Relaxed structures from a DFT study of BuPO3H2 adsorbed on amorphous SiO2 with 4.1 Si-CH3 per nm²

They can include metastable forms and reference structures, such as a clean host or a free molecule. Learned potentials proposed many of the starting structures, and made any amorphous part.

A slab (C10H35O57PSi29), relaxed in r2SCAN+rVV10 with the first 34 atoms held:
132
Lattice="12.0481 0 0 -0.1842 12.0409 0 0 0 35" pbc="T T F"
H 6.495 8.504 5
H 1.397 2.37 5.221
H 5.891 4.253 5.189
H 11.44 11.547 5.236
O 0.269 11.591 5.618
O 0.771 2.226 5.933
O 8.161 3.645 6.092
H 10.633 4.226 6.212
Si 6.606 3.958 6.436
Si 6.571 8.685 6.449
Si 0.771 0.764 6.654
O 7.192 10.182 6.744
H 2.94 4.14 6.884
Si 9.444 3.98 7.027
O 5.941 2.668 7.147
O 7.549 7.546 7.092
O 5.076 8.57 7.086
O 2.237 0.405 7.21
O 6.488 5.182 7.481
O 9.145 0.083 7.704
O 11.695 0.874 7.784
O 9.067 5.368 7.81
O 3.884 10.753 7.875
O 9.703 2.679 7.951
Si 7.654 6.183 7.968
Si 7.948 10.878 8
Si 3.326 0.06 8.346
Si 10.2 1.178 8.301
Si 4.285 9.267 8.312
O 8.806 9.659 8.647
O 2.967 8.441 8.835
O 6.863 11.426 9.101
O 5.329 9.28 9.562
O 2.308 11.819 9.685
Si 3.005 4.315 8.332
O 3.004 5.909 8.481
O 4.469 1.165 8.659
Si 5.359 2.518 8.668
O 4.365 3.742 8.985
O 1.775 3.658 9.169
O 7.326 6.462 9.522
Si 2.853 7.032 9.602
O 6.516 2.626 9.813
O 10.356 1.097 9.899
Si 9.225 9.489 10.204
O 1.429 6.783 10.355
O 10.703 10.055 10.442
O 11.713 3.289 10.592
O 4.144 7.042 10.596
Si 1.281 3.34 10.675
O 9.05 7.975 10.708
Si 7.119 11.47 10.709
O 9.027 3.16 10.798
Si 10.441 2.345 10.931
Si 4.992 8.402 10.921
O 7.961 0.85 11.021
Si 7.588 2.413 11.015
Si 7.711 7.089 10.957
Si 2.032 0.324 11.131
O 8.2 10.354 11.095
O 1.98 1.96 11.198
O 0.349 11.857 11.365
O 6.436 7.965 11.512
O 1.681 4.574 11.712
Si 1.189 6.151 11.838
Si 11.464 10.611 11.753
O 5.903 11.277 11.759
O 4.003 9.27 11.864
O 8.078 5.983 12.049
O 0.341 9.354 12.189
O 2.812 11.682 12.244
O 10.721 1.781 12.405
O 7.096 2.706 12.531
O 11.759 6.161 12.515
O 1.977 7.213 12.802
Si 3.395 10.327 12.935
O 10.428 11.194 12.871
H 8.902 3.514 13.257
H 2.224 3.671 13.296
H 10.419 4.32 13.302
Si 1.177 8.559 13.325
Si 6.006 11.224 13.416
Si 10.31 0.655 13.499
Si 8.559 5.883 13.614
H 7.081 9.099 13.719
H 8.315 10.347 13.709
O 8.732 0.915 13.805
C 9.447 4.272 13.793
Si 7.366 1.831 13.903
O 4.747 3.67 13.925
O 9.717 7.019 13.947
O 2.278 9.598 13.859
O 6.187 0.708 13.975
Si 11.299 6.673 14.042
O 4.568 10.704 13.955
C 7.313 10.111 14.054
O 2.219 3.245 14.17
H 6.278 5.484 14.387
O 0.084 8.048 14.395
H 6.703 7.191 14.511
C 7.076 6.177 14.671
H 0.336 0.796 14.786
H 4.532 1.215 14.781
P 3.678 3.185 14.815
H 9.597 3.96 14.823
C 11.319 0.865 15.019
H 0.07 4.524 15.023
H 7.295 10.122 15.147
O 3.832 1.676 15.283
H 2.594 5.793 15.334
H 7.083 3.791 15.401
C 11.761 5.487 15.392
H 11.143 1.844 15.471
C 7.313 2.737 15.508
H 4.312 5.949 15.585
H 7.289 6.067 15.736
H 11.083 0.098 15.759
H 8.255 2.625 16.047
H 0.509 5.936 15.987
H 6.525 2.286 16.113
H 10.919 5.304 16.06
C 3.39 5.608 16.063
C 3.492 4.107 16.341
H 2.089 8.083 16.372
H 3.831 8.306 16.472
H 2.603 3.738 16.863
H 4.356 3.886 16.975
C 2.962 7.913 17.006
C 3.13 6.432 17.317
H 2.234 6.054 17.823
H 2.831 8.504 17.914
H 3.959 6.286 18.02

A slab (C10H35O57PSi29), relaxed in r2SCAN+rVV10 with the first 34 atoms held:
132
Lattice="12.0481 0 0 -0.1842 12.0409 0 0 0 35" pbc="T T F"
H 6.495 8.504 5
H 1.397 2.37 5.221
H 5.891 4.253 5.189
H 11.44 11.547 5.236
O 0.269 11.591 5.618
O 0.771 2.226 5.933
O 8.161 3.645 6.092
H 10.633 4.226 6.212
Si 6.606 3.958 6.436
Si 6.571 8.685 6.449
Si 0.771 0.764 6.654
O 7.192 10.182 6.744
H 2.94 4.14 6.884
Si 9.444 3.98 7.027
O 5.941 2.668 7.147
O 7.549 7.546 7.092
O 5.076 8.57 7.086
O 2.237 0.405 7.21
O 6.488 5.182 7.481
O 9.145 0.083 7.704
O 11.695 0.874 7.784
O 9.067 5.368 7.81
O 3.884 10.753 7.875
O 9.703 2.679 7.951
Si 7.654 6.183 7.968
Si 7.948 10.878 8
Si 3.326 0.06 8.346
Si 10.2 1.178 8.301
Si 4.285 9.267 8.312
O 8.806 9.659 8.647
O 2.967 8.441 8.835
O 6.863 11.426 9.101
O 5.329 9.28 9.562
O 2.308 11.819 9.685
Si 3.005 4.315 8.332
O 3.005 5.909 8.48
O 4.469 1.165 8.659
Si 5.359 2.518 8.668
O 4.364 3.742 8.985
O 1.774 3.658 9.168
O 7.326 6.462 9.522
Si 2.854 7.032 9.602
O 6.516 2.626 9.813
O 10.356 1.097 9.899
Si 9.225 9.489 10.204
O 1.43 6.783 10.355
O 10.704 10.055 10.442
O 11.713 3.289 10.592
O 4.144 7.041 10.596
Si 1.281 3.34 10.674
O 9.051 7.975 10.708
Si 7.119 11.47 10.709
O 9.027 3.16 10.8
Si 10.441 2.345 10.931
Si 4.992 8.402 10.921
O 7.961 0.85 11.021
Si 7.587 2.413 11.016
Si 7.712 7.088 10.957
Si 2.032 0.324 11.131
O 8.2 10.354 11.095
O 1.98 1.96 11.198
O 0.349 11.857 11.365
O 6.436 7.965 11.512
O 1.682 4.574 11.712
Si 1.189 6.151 11.837
Si 11.465 10.61 11.752
O 5.904 11.276 11.759
O 4.003 9.269 11.864
O 8.079 5.983 12.049
O 0.342 9.354 12.188
O 2.812 11.681 12.243
O 10.721 1.78 12.405
O 7.096 2.705 12.531
O 11.758 6.162 12.512
O 1.977 7.212 12.802
Si 3.395 10.327 12.935
O 10.429 11.193 12.871
H 8.903 3.51 13.263
H 2.23 3.664 13.294
H 10.419 4.319 13.297
Si 1.178 8.559 13.324
Si 6.006 11.222 13.416
Si 10.31 0.654 13.499
Si 8.561 5.881 13.614
H 7.082 9.097 13.72
H 8.315 10.345 13.709
O 8.731 0.913 13.803
C 9.449 4.271 13.793
Si 7.365 1.829 13.904
O 4.75 3.654 13.938
O 9.719 7.017 13.948
O 2.278 9.598 13.859
O 6.187 0.706 13.977
Si 11.302 6.672 14.041
O 4.569 10.703 13.955
C 7.314 10.109 14.054
O 2.22 3.232 14.166
H 6.282 5.478 14.386
O 0.084 8.048 14.394
H 6.702 7.187 14.509
C 7.077 6.174 14.67
H 0.334 0.794 14.788
H 4.53 1.199 14.783
P 3.675 3.167 14.819
H 9.605 3.964 14.823
C 11.317 0.864 15.02
H 0.064 4.516 15.014
H 7.296 10.121 15.147
O 3.824 1.657 15.281
H 2.63 5.789 15.327
H 7.089 3.789 15.404
C 11.772 5.484 15.385
H 11.141 1.843 15.471
C 7.318 2.735 15.509
H 4.345 5.915 15.614
H 7.289 6.065 15.736
H 11.08 0.097 15.759
H 8.261 2.62 16.046
H 0.533 5.927 15.966
H 6.53 2.284 16.116
H 10.938 5.312 16.068
C 3.407 5.588 16.072
C 3.481 4.085 16.347
H 2.164 8.093 16.355
H 3.907 8.272 16.508
H 2.578 3.729 16.854
H 4.331 3.848 16.994
C 3.014 7.899 17.014
C 3.136 6.413 17.323
H 2.218 6.056 17.804
H 2.87 8.49 17.92
H 3.941 6.244 18.047

A slab (C10H35O57PSi29), relaxed in r2SCAN+rVV10 with the first 34 atoms held:
132
Lattice="12.0481 0 0 -0.1842 12.0409 0 0 0 35" pbc="T T F"
H 6.495 8.504 5
H 1.397 2.37 5.221
H 5.891 4.253 5.189
H 11.44 11.547 5.236
O 0.269 11.591 5.618
O 0.771 2.226 5.933
O 8.161 3.645 6.092
H 10.633 4.226 6.212
Si 6.606 3.958 6.436
Si 6.571 8.685 6.449
Si 0.771 0.764 6.654
O 7.192 10.182 6.744
H 2.94 4.14 6.884
Si 9.444 3.98 7.027
O 5.941 2.668 7.147
O 7.549 7.546 7.092
O 5.076 8.57 7.086
O 2.237 0.405 7.21
O 6.488 5.182 7.481
O 9.145 0.083 7.704
O 11.695 0.874 7.784
O 9.067 5.368 7.81
O 3.884 10.753 7.875
O 9.703 2.679 7.951
Si 7.654 6.183 7.968
Si 7.948 10.878 8
Si 3.326 0.06 8.346
Si 10.2 1.178 8.301
Si 4.285 9.267 8.312
O 8.806 9.659 8.647
O 2.967 8.441 8.835
O 6.863 11.426 9.101
O 5.329 9.28 9.562
O 2.308 11.819 9.685
Si 3.004 4.31 8.333
O 3.002 5.904 8.477
O 4.469 1.165 8.659
Si 5.36 2.517 8.668
O 4.366 3.742 8.986
O 1.779 3.644 9.171
O 7.321 6.462 9.52
Si 2.855 7.03 9.597
O 6.516 2.627 9.814
O 10.355 1.097 9.899
Si 9.224 9.485 10.205
O 1.43 6.785 10.345
O 10.705 10.043 10.445
O 11.718 3.281 10.601
O 4.146 7.037 10.59
Si 1.285 3.332 10.68
O 9.047 7.971 10.708
Si 7.119 11.469 10.709
O 9.026 3.158 10.809
Si 10.441 2.341 10.936
Si 4.992 8.399 10.92
O 7.961 0.849 11.018
Si 7.585 2.412 11.018
Si 7.707 7.086 10.956
Si 2.03 0.316 11.133
O 8.2 10.353 11.095
O 1.984 1.955 11.215
O 0.343 11.858 11.357
O 6.434 7.965 11.513
O 1.691 4.575 11.703
Si 1.189 6.15 11.825
Si 11.467 10.605 11.752
O 5.904 11.277 11.763
O 4.003 9.26 11.867
O 8.064 5.975 12.045
O 0.355 9.359 12.192
O 2.801 11.659 12.241
O 10.72 1.773 12.409
O 7.079 2.699 12.531
O 11.753 6.161 12.482
O 1.975 7.205 12.796
Si 3.392 10.314 12.939
O 10.43 11.185 12.871
H 8.867 3.499 13.279
H 10.386 4.303 13.257
Si 1.178 8.549 13.329
H 2.266 3.857 13.353
Si 6.001 11.224 13.42
Si 10.299 0.643 13.496
Si 8.553 5.877 13.607
H 7.06 9.099 13.739
H 8.308 10.332 13.706
O 8.717 0.897 13.783
C 9.433 4.264 13.783
Si 7.36 1.825 13.906
O 9.72 7.006 13.929
O 2.284 9.578 13.871
O 6.172 0.71 13.981
Si 11.301 6.658 14.016
O 4.564 10.702 13.955
C 7.306 10.111 14.062
O 4.852 3.716 14.155
O 2.267 3.685 14.312
O 0.075 8.035 14.386
H 4.397 1.203 14.521
H 6.284 5.499 14.465
H 6.726 7.206 14.507
C 7.097 6.196 14.688
H 0.311 0.786 14.807
O 3.562 1.607 14.826
H 9.615 3.976 14.814
P 3.672 3.194 14.867
C 11.291 0.855 15.027
H 11.829 4.421 15.01
H 3.531 6.085 15.188
H 7.296 10.133 15.154
C 11.795 5.458 15.332
H 7.177 3.781 15.428
H 11.107 1.831 15.48
C 7.361 2.717 15.52
H 0.748 5.726 15.668
H 7.354 6.125 15.747
H 11.05 0.085 15.763
H 8.303 2.553 16.045
H 6.559 2.296 16.129
H 11.122 5.54 16.189
H 3.659 8.366 16.169
C 3.511 6.199 16.277
H 5.205 7.546 16.39
C 3.571 3.645 16.611
H 5.248 4.989 16.63
H 2.457 6.208 16.572
C 4.149 7.527 16.666
H 2.52 3.605 16.913
C 4.197 5.007 16.933
H 4.088 2.855 17.163
H 4.085 7.691 17.745
H 4.187 5.141 18.02

A slab (C10H35O57PSi29), relaxed in r2SCAN+rVV10 with the first 34 atoms held:
132
Lattice="12.0481 0 0 -0.1842 12.0409 0 0 0 35" pbc="T T F"
H 6.495 8.504 5
H 1.397 2.37 5.221
H 5.891 4.253 5.189
H 11.44 11.547 5.236
O 0.269 11.591 5.618
O 0.771 2.226 5.933
O 8.161 3.645 6.092
H 10.633 4.226 6.212
Si 6.606 3.958 6.436
Si 6.571 8.685 6.449
Si 0.771 0.764 6.654
O 7.192 10.182 6.744
H 2.94 4.14 6.884
Si 9.444 3.98 7.027
O 5.941 2.668 7.147
O 7.549 7.546 7.092
O 5.076 8.57 7.086
O 2.237 0.405 7.21
O 6.488 5.182 7.481
O 9.145 0.083 7.704
O 11.695 0.874 7.784
O 9.067 5.368 7.81
O 3.884 10.753 7.875
O 9.703 2.679 7.951
Si 7.654 6.183 7.968
Si 7.948 10.878 8
Si 3.326 0.06 8.346
Si 10.2 1.178 8.301
Si 4.285 9.267 8.312
O 8.806 9.659 8.647
O 2.967 8.441 8.835
O 6.863 11.426 9.101
O 5.329 9.28 9.562
O 2.308 11.819 9.685
Si 2.987 4.307 8.334
O 2.991 5.9 8.488
O 4.472 1.161 8.662
Si 5.354 2.52 8.667
O 4.348 3.733 8.99
O 1.753 3.64 9.156
O 7.329 6.461 9.524
Si 2.849 7.035 9.6
O 6.507 2.639 9.818
O 10.332 1.078 9.9
Si 9.228 9.489 10.204
O 1.419 6.83 10.341
O 10.709 10.05 10.435
O 11.71 3.243 10.603
O 4.144 7.037 10.591
Si 1.271 3.349 10.678
O 9.046 7.978 10.716
Si 7.112 11.463 10.709
O 9.023 3.142 10.818
Si 4.987 8.401 10.92
O 7.925 0.851 11.043
Si 10.434 2.311 10.95
Si 7.574 2.417 11.023
Si 7.709 7.088 10.961
Si 2.026 0.322 11.128
O 8.208 10.362 11.093
O 2.033 1.972 11.178
O 0.333 11.887 11.344
O 6.43 7.96 11.515
O 1.665 4.604 11.661
Si 11.471 10.62 11.74
Si 1.17 6.163 11.806
O 5.897 11.245 11.757
O 3.99 9.263 11.859
O 8.07 5.976 12.052
O 0.382 9.384 12.16
O 2.798 11.674 12.244
H 3.406 2.594 12.321
O 10.711 1.744 12.42
O 11.722 6.209 12.438
O 7.069 2.72 12.541
O 1.956 7.202 12.803
Si 3.384 10.317 12.937
O 10.431 11.174 12.866
O 3.961 2.841 13.08
H 10.442 4.313 13.15
H 8.972 3.428 13.28
Si 1.169 8.562 13.312
Si 6 11.198 13.413
Si 10.309 0.624 13.523
Si 8.586 5.822 13.602
C 9.521 4.236 13.73
H 8.305 10.303 13.688
O 8.721 0.903 13.802
H 7.056 9.07 13.771
Si 7.363 1.806 13.89
O 2.279 9.581 13.867
O 6.183 0.687 13.963
Si 11.313 6.665 13.995
O 9.718 6.966 13.974
O 4.561 10.69 13.952
C 7.307 10.091 14.062
O 1.679 2.465 14.233
P 3.111 2.754 14.427
H 6.332 5.341 14.383
O 0.043 8.07 14.355
H 6.705 7.052 14.569
H 9.794 3.964 14.748
H 2.913 5.086 14.676
C 7.109 6.044 14.688
H 4.602 1.215 14.798
H 0.121 4.469 14.838
H 0.263 0.718 14.918
C 11.236 0.769 15.091
H 4.501 4.53 15.171
H 7.314 10.143 15.154
O 3.896 1.677 15.29
C 3.432 4.312 15.252
C 11.918 5.448 15.252
C 7.211 2.72 15.478
H 11.039 1.727 15.576
H 6.201 3.118 15.584
H 7.92 3.525 15.636
H 0.771 5.864 15.704
H 7.327 5.892 15.746
H 10.756 12.008 15.772
H 11.195 5.305 16.058
H 7.346 1.983 16.274
C 2.994 4.335 16.715
H 1.932 4.081 16.782
H 2.746 6.472 16.778
H 3.532 3.558 17.268
H 4.314 5.92 17.317
C 3.243 5.691 17.365
C 2.762 5.744 18.807
H 1.688 5.554 18.866
H 2.953 6.719 19.259
H 3.264 4.988 19.416

A slab (C6H24O54Si29), relaxed in r2SCAN+rVV10 with the first 34 atoms held:
113
Lattice="12.0481 0 0 -0.1842 12.0409 0 0 0 28" pbc="T T F"
H 6.495 8.504 5
H 1.397 2.37 5.221
H 5.891 4.253 5.189
H 11.44 11.547 5.236
O 0.269 11.591 5.618
O 0.771 2.226 5.933
O 8.161 3.645 6.092
H 10.633 4.226 6.212
Si 6.606 3.958 6.436
Si 6.571 8.685 6.449
Si 0.771 0.764 6.654
O 7.192 10.182 6.744
H 2.94 4.14 6.884
Si 9.444 3.98 7.027
O 5.941 2.668 7.147
O 7.549 7.546 7.092
O 5.076 8.57 7.086
O 2.237 0.405 7.21
O 6.488 5.182 7.481
O 9.145 0.083 7.704
O 11.695 0.874 7.784
O 9.067 5.368 7.81
O 3.884 10.753 7.875
O 9.703 2.679 7.951
Si 7.654 6.183 7.968
Si 7.948 10.878 8
Si 3.326 0.06 8.346
Si 10.2 1.178 8.301
Si 4.285 9.267 8.312
O 8.806 9.659 8.647
O 2.967 8.441 8.835
O 6.863 11.426 9.101
O 5.329 9.28 9.562
O 2.308 11.819 9.685
Si 2.997 4.306 8.335
O 2.989 5.9 8.479
O 4.468 1.165 8.658
Si 5.356 2.518 8.666
O 4.366 3.745 8.985
O 1.779 3.63 9.172
O 7.331 6.455 9.527
Si 2.849 7.031 9.594
O 6.513 2.622 9.813
O 10.333 1.086 9.901
Si 9.224 9.485 10.203
O 1.421 6.817 10.338
O 10.703 10.048 10.439
O 11.709 3.271 10.582
O 4.147 7.028 10.581
Si 1.28 3.34 10.688
O 9.044 7.974 10.716
Si 7.104 11.454 10.711
O 9.016 3.141 10.82
Si 10.44 2.333 10.932
Si 4.982 8.397 10.916
Si 7.571 2.406 11.025
Si 7.706 7.088 10.963
Si 2.027 0.32 11.131
O 7.922 0.839 11.066
O 8.204 10.356 11.093
O 1.976 1.955 11.215
O 0.339 11.86 11.356
O 6.424 7.959 11.513
O 1.653 4.596 11.683
Si 11.458 10.613 11.749
O 5.883 11.217 11.742
Si 1.169 6.158 11.806
O 3.969 9.248 11.848
O 8.065 5.991 12.071
O 0.336 9.364 12.193
O 2.795 11.663 12.247
O 10.735 1.773 12.406
O 11.718 6.208 12.439
O 7.051 2.723 12.536
O 1.951 7.203 12.798
Si 3.384 10.306 12.931
O 10.414 11.197 12.864
H 10.397 4.316 13.174
H 8.919 3.447 13.293
Si 1.163 8.553 13.324
Si 5.997 11.186 13.404
Si 10.319 0.656 13.504
Si 8.569 5.843 13.625
H 7.113 9.07 13.698
H 8.319 10.345 13.709
O 8.759 0.971 13.85
C 9.477 4.242 13.754
O 6.21 0.667 13.926
Si 7.346 1.807 13.891
O 2.269 9.583 13.865
O 4.568 10.654 13.945
Si 11.323 6.653 14
O 9.73 6.958 14.001
C 7.318 10.085 14.042
O 0.059 8.045 14.386
H 6.299 5.428 14.459
H 6.735 7.128 14.6
C 7.109 6.109 14.723
H 0.356 0.714 14.783
H 9.736 3.964 14.773
H -0.052 4.395 14.836
C 11.344 0.826 15.019
H 7.29 10.089 15.134
C 11.958 5.412 15.222
H 11.2 1.802 15.487
C 7.117 2.746 15.455
H 6.102 3.148 15.482
H 0.924 5.707 15.499
H 7.812 3.556 15.642
H 11.084 0.057 15.75
H 7.351 5.97 15.778
H 11.36 5.41 16.136
H 7.2 2.025 16.272
